Relaxed structures: monolayer ZrSe3 on Rh(111)

The learned potential PET-MAD placed the sheet on the contact. DFT then relaxed the sheet and the contact's outer planes.

The sheet on a slab of the contact (Rh80Se36Zr12), relaxed in r2SCAN+rVV10:
128
Lattice="7.5221 5.4483 0 -7.5221 10.8965 0 0 0 29.0683" pbc="T T F"
Rh 0 0 7.032
Rh -1.504 2.179 7.032
Rh 1.128 2.452 7.032
Rh 3.761 2.724 7.032
Rh -3.009 4.359 7.032
Rh -0.376 4.631 7.032
Rh 2.257 4.903 7.032
Rh 4.889 5.176 7.032
Rh -4.513 6.538 7.032
Rh -1.881 6.81 7.032
Rh 0.752 7.083 7.032
Rh 3.385 7.355 7.032
Rh -6.018 8.717 7.032
Rh -3.385 8.99 7.032
Rh -0.752 9.262 7.032
Rh 1.881 9.534 7.032
Rh -4.889 11.169 7.032
Rh -2.257 11.441 7.032
Rh 0.376 11.714 7.032
Rh -1.128 13.893 7.032
Rh -0.125 1.544 9.187
Rh 2.507 1.816 9.187
Rh -1.63 3.723 9.187
Rh 1.003 3.995 9.187
Rh 3.636 4.268 9.187
Rh 6.268 4.54 9.187
Rh -3.134 5.902 9.187
Rh -0.502 6.175 9.187
Rh 2.131 6.447 9.187
Rh 4.764 6.72 9.187
Rh -4.639 8.082 9.187
Rh -2.006 8.354 9.187
Rh 0.627 8.626 9.187
Rh 3.26 8.899 9.187
Rh -6.143 10.261 9.187
Rh -3.51 10.533 9.187
Rh -0.878 10.806 9.187
Rh 1.755 11.078 9.187
Rh -2.382 12.985 9.187
Rh 0.251 13.257 9.187
Rh 1.254 0.908 11.349
Rh -0.251 3.087 11.349
Rh 2.382 3.36 11.349
Rh 5.015 3.632 11.349
Rh -1.755 5.267 11.349
Rh 0.878 5.539 11.349
Rh 3.51 5.811 11.349
Rh 6.143 6.084 11.349
Rh -3.26 7.446 11.349
Rh -0.627 7.718 11.349
Rh 2.006 7.991 11.349
Rh 4.639 8.263 11.349
Rh -4.764 9.625 11.349
Rh -2.131 9.898 11.349
Rh 0.501 10.17 11.349
Rh 3.134 10.443 11.349
Rh -3.636 12.077 11.349
Rh -1.003 12.349 11.349
Rh 1.63 12.622 11.349
Rh 0.125 14.801 11.349
Rh -1.466 2.204 13.548
Rh 1.141 2.453 13.518
Rh -2.981 4.35 13.534
Rh 4.905 5.181 13.512
Rh -1.86 6.814 13.497
Rh 0.772 7.072 13.51
Rh 3.394 7.373 13.534
Rh -4.87 11.146 13.539
Rh -2.259 11.452 13.5
Rh 0.386 11.706 13.492
Rh 1.496 14.173 13.534
Rh -0.006 16.323 13.539
Rh -0.362 4.641 13.554
Rh 2.297 4.922 13.561
Rh -4.501 6.527 13.587
Rh -3.369 8.984 13.559
Rh -0.74 9.255 13.641
Rh 1.892 9.532 13.568
Rh -3.77 13.605 13.558
Rh -1.112 13.873 13.558
Se -4.587 8.092 15.546
Se 3.113 10.425 15.544
Se -0.736 7.764 15.582
Se -0.732 10.727 15.586
Se -0.734 2.327 15.876
Se 3.092 2.487 15.904
Se -0.662 5.045 15.935
Se 2.955 5.135 15.909
Se 6.787 5.272 15.873
Se 3.083 7.697 15.919
Se -4.557 10.813 15.916
Se -0.807 13.467 15.936
Zr 1.146 9.206 17.18
Zr -2.624 9.302 17.175
Zr 4.914 9.179 17.331
Zr -6.38 9.331 17.335
Zr 1.15 3.736 17.438
Zr 4.898 3.882 17.437
Se -2.638 6.533 18.202
Se 1.164 11.974 18.203
Se 1.137 6.519 18.349
Se -2.612 11.992 18.346
Se 1.133 1.091 18.437
Se 4.918 6.523 18.436
Se -4.44 9.261 19.239
Se -0.739 9.253 19.165
Se 2.97 9.25 19.235
Se -0.773 3.787 19.364
Se 3.024 3.807 19.413
Se -0.701 14.721 19.363
Zr -4.497 6.53 20.206
Zr -0.775 6.543 20.258
Zr -0.701 11.965 20.256
Zr -0.736 1.081 20.437
Zr 2.991 6.542 20.368
Zr -4.462 11.968 20.369
Se -2.651 5.348 21.842
Se -2.654 7.735 21.838
Se 1.18 10.775 21.839
Se 1.176 13.158 21.842
Se 1.072 5.366 21.924
Se 1.072 7.748 21.909
Se -2.546 10.758 21.907
Se -2.545 13.145 21.922
Se 1.183 2.258 22.008
Se 4.866 5.351 22.005
Se 4.866 7.74 21.988
Se -6.339 10.77 21.991

The sheet on a slab of the contact (Rh100Se36Zr12), relaxed in r2SCAN+rVV10:
148
Lattice="7.5221 5.4483 0 -7.5221 10.8965 0 0 0 31.2755" pbc="T T F"
Rh 1.254 0.908 7.03
Rh -0.251 3.087 7.03
Rh 2.382 3.36 7.03
Rh 5.015 3.632 7.03
Rh -1.755 5.267 7.03
Rh 0.878 5.539 7.03
Rh 3.51 5.811 7.03
Rh 6.143 6.084 7.03
Rh -3.26 7.446 7.03
Rh -0.627 7.718 7.03
Rh 2.006 7.991 7.03
Rh 4.639 8.263 7.03
Rh -4.764 9.625 7.03
Rh -2.131 9.898 7.03
Rh 0.501 10.17 7.03
Rh 3.134 10.443 7.03
Rh -3.636 12.077 7.03
Rh -1.003 12.349 7.03
Rh 1.63 12.622 7.03
Rh 0.125 14.801 7.03
Rh 0 0 9.185
Rh -1.504 2.179 9.185
Rh 1.128 2.452 9.185
Rh 3.761 2.724 9.185
Rh -3.009 4.359 9.185
Rh -0.376 4.631 9.185
Rh 2.257 4.903 9.185
Rh 4.889 5.176 9.185
Rh -4.513 6.538 9.185
Rh -1.881 6.81 9.185
Rh 0.752 7.083 9.185
Rh 3.385 7.355 9.185
Rh -6.018 8.717 9.185
Rh -3.385 8.99 9.185
Rh -0.752 9.262 9.185
Rh 1.881 9.534 9.185
Rh -4.889 11.169 9.185
Rh -2.257 11.441 9.185
Rh 0.376 11.714 9.185
Rh -1.128 13.893 9.185
Rh -0.125 1.544 11.365
Rh 2.507 1.816 11.365
Rh -1.63 3.723 11.365
Rh 1.003 3.995 11.365
Rh 3.636 4.268 11.365
Rh 6.268 4.54 11.365
Rh -3.134 5.902 11.365
Rh -0.502 6.175 11.365
Rh 2.131 6.447 11.365
Rh 4.764 6.72 11.365
Rh -4.639 8.082 11.365
Rh -2.006 8.354 11.365
Rh 0.627 8.626 11.365
Rh 3.26 8.899 11.365
Rh -6.143 10.261 11.365
Rh -3.51 10.533 11.365
Rh -0.878 10.806 11.365
Rh 1.755 11.078 11.365
Rh -2.382 12.985 11.365
Rh 0.251 13.257 11.365
Rh 1.254 0.908 13.558
Rh -0.251 3.087 13.558
Rh 2.382 3.36 13.558
Rh 5.015 3.632 13.558
Rh -1.755 5.267 13.558
Rh 0.878 5.539 13.558
Rh 3.51 5.811 13.558
Rh 6.143 6.084 13.558
Rh -3.26 7.446 13.558
Rh -0.627 7.718 13.558
Rh 2.006 7.991 13.558
Rh 4.639 8.263 13.558
Rh -4.764 9.625 13.558
Rh -2.131 9.898 13.558
Rh 0.501 10.17 13.558
Rh 3.134 10.443 13.558
Rh -3.636 12.077 13.558
Rh -1.003 12.349 13.558
Rh 1.63 12.622 13.558
Rh 0.125 14.801 13.558
Rh 1.138 2.46 15.705
Rh -2.981 4.351 15.738
Rh 4.901 5.186 15.706
Rh -1.864 6.814 15.696
Rh 0.772 7.073 15.701
Rh 3.395 7.378 15.742
Rh -4.877 11.147 15.745
Rh -2.264 11.454 15.7
Rh 0.388 11.711 15.687
Rh 1.488 14.183 15.74
Rh -0.008 16.329 15.744
Rh -1.471 2.21 15.755
Rh -0.36 4.643 15.759
Rh 2.294 4.923 15.767
Rh -4.505 6.525 15.789
Rh -3.364 8.995 15.753
Rh -0.743 9.249 15.85
Rh 1.881 9.527 15.77
Rh -3.769 13.609 15.769
Rh -1.118 13.874 15.765
Se -4.588 8.084 17.744
Se 3.104 10.43 17.746
Se -0.744 7.779 17.808
Se -0.753 10.748 17.781
Se -0.757 2.334 18.086
Se 3.08 2.486 18.11
Se -0.668 5.037 18.139
Se 2.937 5.129 18.121
Se 6.769 5.276 18.075
Se 3.071 7.702 18.126
Se -4.566 10.818 18.126
Se -0.823 13.457 18.142
Zr 1.134 9.216 19.38
Zr -2.633 9.307 19.376
Zr 4.898 9.185 19.537
Zr -6.394 9.327 19.523
Zr 1.138 3.73 19.647
Zr 4.887 3.878 19.643
Se -2.648 6.534 20.408
Se 1.153 11.973 20.405
Se 1.118 1.087 20.64
Se 1.127 6.52 20.556
Se 4.906 6.521 20.642
Se -2.623 11.991 20.552
Se -4.456 9.256 21.435
Se -0.749 9.257 21.368
Se 2.957 9.25 21.441
Se -0.786 3.786 21.57
Se 3.014 3.804 21.618
Se -0.709 14.719 21.564
Zr 3.014 11.977 22.409
Zr -0.786 6.543 22.462
Zr -0.711 11.964 22.461
Zr 2.979 6.54 22.574
Zr 6.773 6.527 22.641
Zr -4.475 11.964 22.571
Se -2.663 5.348 24.046
Se -2.665 7.736 24.041
Se 1.169 10.775 24.043
Se 1.166 13.157 24.045
Se 1.06 5.366 24.129
Se 1.062 7.747 24.115
Se -2.558 10.756 24.109
Se -2.557 13.142 24.125
Se 1.171 2.255 24.21
Se 4.856 5.349 24.21
Se 4.855 7.738 24.193
Se -6.35 10.768 24.194
